Relaxed surfaces of BiLuS3 (Pnma)

Miller indices refer to the conventional cell with roughly a = 7.4 Å, b = 9.9 Å, c = 6.6 Å. A slab's termination, or an adsorbate's site, needn't be the most stable one. Unless it was free, the lattice is the bulk crystal's, which may come from another functional.

A (100) slab (8 Bi, 8 Lu and 24 S atoms), relaxed in r2SCAN with the first 16 atoms held:
40
Lattice="6.6781 0 0 0 9.8649 0 0 0 28.9381" pbc="T T F"
S 5.723 7.399 12.214
Bi 3.457 2.466 12.316
Lu 0 0 12.633
Lu 0 4.932 12.633
Bi 3.221 7.399 12.949
S 0.955 2.466 13.051
S 4.466 0.642 13.972
S 4.466 4.29 13.972
S 1.127 5.575 14.966
S 1.127 9.222 14.966
S 4.294 7.399 15.887
Bi 6.56 2.466 15.989
Lu 3.339 0 16.306
Lu 3.339 4.932 16.306
Bi 0.118 7.399 16.622
S 2.384 2.466 16.724
S 1.15 5.399 7.67
S 1.15 9.398 7.67
S 4.364 7.399 8.247
Bi 0.099 2.466 8.663
Lu 3.293 5.112 9.066
Bi 0.195 7.399 9.058
Lu 3.293 9.685 9.066
S 2.61 2.466 9.21
S 5.572 0.701 10.275
S 5.572 4.232 10.275
S 2.239 5.551 11.339
S 2.239 9.246 11.339
S 5.578 0.618 17.599
S 5.578 4.314 17.599
S 2.233 5.633 18.664
S 2.233 9.164 18.664
S 5.949 7.399 19.728
Lu 6.632 0.18 19.872
Bi 3.534 2.466 19.88
Lu 6.632 4.752 19.872
Bi 3.438 7.399 20.275
S 1.025 2.466 20.691
S 4.489 0.467 21.269
S 4.489 4.465 21.269

A (201) slab (16 Bi, 16 Lu and 48 S atoms), relaxed in r2SCAN with the first 32 atoms held:
80
Lattice="9.8649 0 0 0 15.2431 0 0 0 28.1136" pbc="T T F"
S 0.642 11.565 11.817
S 4.29 11.565 11.817
Bi 7.399 9.982 12.114
S 0.642 4.895 12.34
S 4.29 4.895 12.34
Lu 0 2.311 12.448
Lu 4.932 2.311 12.448
S 5.575 14.97 12.555
S 9.222 14.97 12.555
Bi 2.466 9.883 12.782
S 5.575 8.3 13.078
S 9.222 8.3 13.078
S 7.399 2.946 13.274
Bi 7.399 5.492 13.836
S 7.399 11.82 13.963
Lu 0 12.858 14.057
Lu 4.932 12.858 14.057
S 2.466 13.896 14.151
Bi 2.466 4.981 14.277
S 2.466 7.527 14.839
S 0.642 2.174 15.036
S 4.29 2.174 15.036
Bi 7.399 0.59 15.332
S 0.642 10.746 15.559
S 4.29 10.746 15.559
Lu 0 8.162 15.666
Lu 4.932 8.162 15.666
S 5.575 5.578 15.773
S 9.222 5.578 15.773
Bi 2.466 0.491 16
S 5.575 14.151 16.297
S 9.222 14.151 16.297
S 2.456 2.753 7.311
S 0.209 5.801 8.425
Bi 2.845 8.435 8.353
S 2.272 11.077 8.372
S 4.057 5.898 8.558
Bi 7.754 4.103 8.922
Lu 3.655 1.372 8.994
S 5.248 9.06 9.003
S 3.976 14.123 8.989
S 0.227 14.177 9.214
Bi 2.109 4.304 9.295
Lu 4.665 11.615 9.319
Lu 9.744 11.519 9.36
S 8.84 9.139 9.548
S 7.207 12.33 9.727
S 5.757 2.4 9.899
S 9.281 2.377 9.888
Bi 7.6 14.869 10.482
Lu 9.659 7.043 10.743
S 7.314 5.84 10.758
Lu 4.919 6.929 10.791
S 2.373 7.97 10.905
Bi 2.122 14.109 10.994
S 2.49 1.544 11.344
S 7.423 8.929 16.77
Bi 7.054 11.608 17.12
S 7.306 2.503 17.208
Lu 9.851 3.544 17.323
Lu 4.726 3.43 17.371
S 2.382 4.633 17.356
Bi 2.668 10.847 17.632
S 0.824 8.073 18.214
S 4.348 8.097 18.226
S 2.274 13.387 18.386
S 3.908 1.334 18.565
Bi 7.041 6.169 18.819
Lu 9.598 14.101 18.795
Lu 4.812 14.197 18.754
S 5.159 11.54 18.9
S 0.316 1.413 19.111
Lu 8.587 9.102 19.119
S 8.908 11.594 19.125
Bi 2.822 6.37 19.191
S 8.989 4.575 19.556
S 5.141 4.672 19.689
S 7.204 14.64 19.742
Bi 7.777 2.038 19.76
S 7.388 7.72 20.803

A (121) slab (12 Bi, 12 Lu and 36 S atoms), relaxed in r2SCAN with the first 20 atoms held:
60
Lattice="9.9279 0 0 -0.9439 13.9638 0 0 0 25.1119" pbc="T T F"
S 4.012 8.41 11.111
S 0.969 5.722 11.218
S 8.959 12.609 11.313
S 5.103 1.03 11.508
S 7.915 3.539 11.581
Bi 7.999 0.193 12.344
Bi 2.877 0.07 12.467
S 2.479 11.428 12.491
Lu 0.472 3.472 12.556
Lu 5.436 3.472 12.556
Bi 7.995 6.874 12.645
S 7.449 9.479 12.621
Lu 0 10.454 12.556
Lu 4.964 10.454 12.556
Bi 2.873 6.75 12.768
S 2.957 3.405 13.531
S 5.769 5.913 13.603
S 0.969 8.299 13.799
S -0.025 1.222 13.894
S 5.916 12.497 14.001
S 8.225 12.037 7.552
S 4.61 2.453 7.809
S 5.152 9.427 7.881
S -0.227 4.51 7.954
S 2.658 6.596 7.97
S 7.904 1.073 8.914
Bi 2.701 3.847 8.937
S 2.039 13.046 8.883
Lu 5.313 0.357 9.044
Bi 7.532 3.695 8.986
Lu 0.282 6.836 9.063
Lu 4.917 7.136 9.094
Lu -0.57 13.787 9.086
Bi 7.198 10.441 9.165
Bi 2.779 10.598 9.63
S 7.539 6.909 9.865
S 0.423 9.374 10.082
S 5.363 11.983 10.386
S 1.38 1.931 10.526
S 4.482 4.907 10.567
S 6.39 2.036 14.545
S 9.492 5.012 14.586
S 4.565 8.924 14.726
S -0.423 11.533 15.03
S 3.333 0.035 15.247
Bi 7.149 10.309 15.482
Bi 2.73 10.466 15.947
Lu 0.662 0.108 16.049
Lu 0.57 7.12 16.026
Lu 5.011 13.771 16.018
Bi 3.34 3.248 16.126
Lu 5.559 6.586 16.067
Bi 8.171 3.096 16.175
S 2.968 5.871 16.198
S 7.889 7.861 16.229
S 8.214 0.348 17.142
S 1.171 2.433 17.157
S 4.776 11.48 17.231
S 6.262 4.49 17.303
S 1.703 8.871 17.56

A (102) slab (16 Bi, 16 Lu and 48 S atoms), relaxed in r2SCAN with the first 36 atoms held:
80
Lattice="9.8649 0 0 0 16.139 0 0 0 27.4467" pbc="T T F"
S 7.399 0.025 11.507
S 5.575 7.185 11.732
S 9.222 7.185 11.732
S 7.399 12.229 11.726
Bi 7.399 9.11 11.965
S 0.642 14.349 12.143
S 4.29 14.349 12.143
Lu 0 0.801 12.203
Lu 4.932 0.801 12.203
S 5.575 3.392 12.264
S 9.222 3.392 12.264
Bi 2.466 8.631 12.442
S 2.466 5.512 12.681
S 0.642 10.556 12.675
S 4.29 10.556 12.675
S 2.466 1.577 12.9
Lu 0 5.527 13.723
Lu 4.932 5.527 13.723
Bi 2.466 13.259 13.747
Bi 7.399 13.933 13.7
S 7.399 9.476 14.547
S 5.575 0.497 14.772
S 9.222 0.497 14.772
S 7.399 5.541 14.766
Bi 7.399 2.422 15.005
S 0.642 7.661 15.183
S 4.29 7.661 15.183
Lu 0 10.252 15.243
Lu 4.932 10.252 15.243
S 5.575 12.843 15.303
S 9.222 12.843 15.303
Bi 2.466 1.943 15.481
S 0.642 3.868 15.715
S 4.29 3.868 15.715
S 2.466 14.963 15.721
S 2.466 11.028 15.94
Bi 7.266 11.824 7.846
S 7.411 2.888 8.417
S 7.417 7.002 8.435
S 9.229 13.676 8.575
S 5.782 13.731 8.701
S 3.864 5.129 8.991
S 0.474 5.151 8.977
Bi 7.922 15.939 9.006
S 5.553 10.128 9.057
S 9.095 10.219 9.092
Lu 4.956 7.508 9.31
Lu 9.826 7.756 9.316
S 0.477 0.789 9.601
S 4.193 0.917 9.692
Lu 5.254 3.15 9.656
S 2.449 12.244 9.696
S 2.466 8.453 9.837
Bi 7.994 4.86 10.002
Bi 2.361 14.885 10.059
Lu 0.023 12.116 10.616
Lu 4.897 12.119 10.567
Bi 1.943 3.882 10.762
Bi 6.876 7.171 16.685
Lu 4.955 15.076 16.831
Lu 9.83 15.073 16.879
Bi 3.062 6.193 17.445
Bi 7.294 12.307 17.387
S 7.399 2.6 17.61
Lu 0.322 7.903 17.791
S 9.125 10.136 17.754
S 5.409 10.264 17.845
S 7.381 14.948 17.751
Lu 4.894 3.297 18.131
Lu 0.024 3.545 18.137
S 4.163 0.834 18.355
S 0.62 0.925 18.389
Bi 2.989 11.253 18.441
S 5.407 5.902 18.47
S 8.796 5.924 18.456
S 0.85 13.461 18.746
S 4.296 13.516 18.871
S 2.484 4.052 19.011
S 2.478 8.165 19.03
Bi 2.334 15.368 19.601
